Relaxed crystal structures

ZrNbMn4 (R3m), relaxed in r2SCAN:
{"group": "R3m", "cell": {"a": 5.2, "c": 12.103}, "sites": [["Zr", "3a", 0, 0, 0], ["Nb", "3a", 0, 0, 0.2539], ["Mn", "3a", 0, 0, 0.6277], ["Mn", "9b", 0.1665, 0.8335, 0.4612]]}

ZrNbMn4 (F-43m), relaxed in PBEsol:
{"group": "F-43m", "cell": {"a": 6.837}, "sites": [["Zr", "4a", 0, 0, 0], ["Nb", "4c", 0.25, 0.25, 0.25], ["Mn", "16e", 0.6248, 0.6248, 0.6248]]}

ZrNbFe3Ga (P-3m1), relaxed in r2SCAN:
{"group": "P-3m1", "cell": {"a": 4.953, "c": 8.202}, "sites": [["Zr", "2d", "1/3", "2/3", 0.0725], ["Nb", "2d", "1/3", "2/3", 0.4453], ["Ga", "1a", 0, 0, 0], ["Ga", "1b", 0, 0, 0.5], ["Fe", "6i", 0.1716, 0.8284, 0.7468]]}

ZrNbMn3Ga (P-3m1), relaxed in r2SCAN:
{"group": "P-3m1", "cell": {"a": 5.118, "c": 8.329}, "sites": [["Zr", "2d", "1/3", "2/3", 0.0726], ["Nb", "2d", "1/3", "2/3", 0.4402], ["Ga", "1a", 0, 0, 0], ["Ga", "1b", 0, 0, 0.5], ["Mn", "6i", 0.1718, 0.8282, 0.7453]]}

ZrNbMn3Al (P-3m1), relaxed in r2SCAN:
{"group": "P-3m1", "cell": {"a": 5.109, "c": 8.394}, "sites": [["Zr", "2d", "1/3", "2/3", 0.0727], ["Nb", "2d", "1/3", "2/3", 0.4405], ["Al", "1a", 0, 0, 0], ["Al", "1b", 0, 0, 0.5], ["Mn", "6i", 0.1717, 0.8283, 0.7451]]}

ZrNbMn3Si (P-3m1), relaxed in r2SCAN:
{"group": "P-3m1", "cell": {"a": 4.978, "c": 8.245}, "sites": [["Zr", "2d", "1/3", "2/3", 0.068], ["Nb", "2d", "1/3", "2/3", 0.4422], ["Si", "1a", 0, 0, 0], ["Si", "1b", 0, 0, 0.5], ["Mn", "6i", 0.1702, 0.8298, 0.7453]]}

ZrNbMn3Zn (P-3m1), relaxed in r2SCAN:
{"group": "P-3m1", "cell": {"a": 5.144, "c": 8.277}, "sites": [["Zr", "2d", "1/3", "2/3", 0.0729], ["Nb", "2d", "1/3", "2/3", 0.4394], ["Zn", "1a", 0, 0, 0], ["Zn", "1b", 0, 0, 0.5], ["Mn", "6i", 0.171, 0.829, 0.7441]]}

ZrNbMn2FeZn (C2/m), relaxed in r2SCAN:
{"group": "C2/m", "cell": {"a": 8.731, "b": 5.091, "c": 8.232, "beta": 89.74}, "sites": [["Zr", "4i", 0.3344, 0, 0.0657], ["Nb", "4i", 0.3348, 0, 0.4507], ["Zn", "2a", 0, 0, 0], ["Zn", "2c", 0, 0, 0.5], ["Fe", "4i", 0.175, 0, 0.746], ["Mn", "8j", 0.9155, 0.2513, 0.7461]]}

Zr2Nb2Mn6ZnGa (P-3m1), relaxed in r2SCAN:
{"group": "P-3m1", "cell": {"a": 5.131, "c": 8.318}, "sites": [["Zr", "2d", "1/3", "2/3", 0.0723], ["Nb", "2d", "1/3", "2/3", 0.4397], ["Zn", "1a", 0, 0, 0], ["Ga", "1b", 0, 0, 0.5], ["Mn", "6i", 0.1714, 0.8286, 0.7458]]}

ZrNbMn3Al (P63mc), relaxed in r2SCAN:
{"group": "P6_3mc", "cell": {"a": 5.114, "c": 8.388}, "sites": [["Zr", "2b", "1/3", "2/3", 0.068], ["Nb", "2b", "1/3", "2/3", 0.4353], ["Al", "2a", 0, 0, 0.0023], ["Mn", "6c", 0.1715, 0.8285, 0.7535]]}
